Relaxed crystal structures

TmFe6Sn6 (P6/mmm), relaxed in r2SCAN:
{"group": "P6/mmm", "cell": {"a": 5.402, "c": 8.936}, "sites": [["Tm", "1a", 0, 0, 0], ["Fe", "6i", 0.5, 0, 0.2469], ["Sn", "2c", "1/3", "2/3", 0], ["Sn", "2d", "1/3", "2/3", 0.5], ["Sn", "2e", 0, 0, 0.3353]]}
